Relaxed surfaces of CuNaO2 (C2/m)

Miller indices refer to the conventional cell with roughly a = 6.4 Å, b = 2.7 Å, c = 6.1 Å, beta = 121.8°. A slab's termination, or an adsorbate's site, needn't be the most stable one. Unless it was free, the lattice is the bulk crystal's, which may come from another functional.

A (10-1) slab (6 Cu, 6 Na and 12 O atoms), relaxed in r2SCAN+U:
24
Lattice="2.7354 0 0 0 6.0888 0 0 0 29.1517" pbc="T T F"
O 0 3.266 7.567
Cu 1.368 4.459 7.786
Na 1.368 1.443 7.859
O 0 5.662 8.038
O 1.368 1.627 10.191
Cu 0 2.806 10.512
Na 0 5.845 10.49
O 1.368 3.982 10.843
O 0 6.088 12.862
Cu 1.368 1.168 13.211
Na 1.368 4.216 13.22
O 0 2.338 13.563
O 1.368 4.456 15.589
Na 0 2.578 15.931
Cu 0 5.626 15.941
O 1.368 0.707 16.289
O 0 2.812 18.308
Cu 1.368 3.988 18.64
Na 1.368 0.949 18.662
O 0 5.167 18.961
O 1.368 1.132 21.114
Na 0 5.351 21.292
Cu 0 2.335 21.366
O 1.368 3.528 21.585
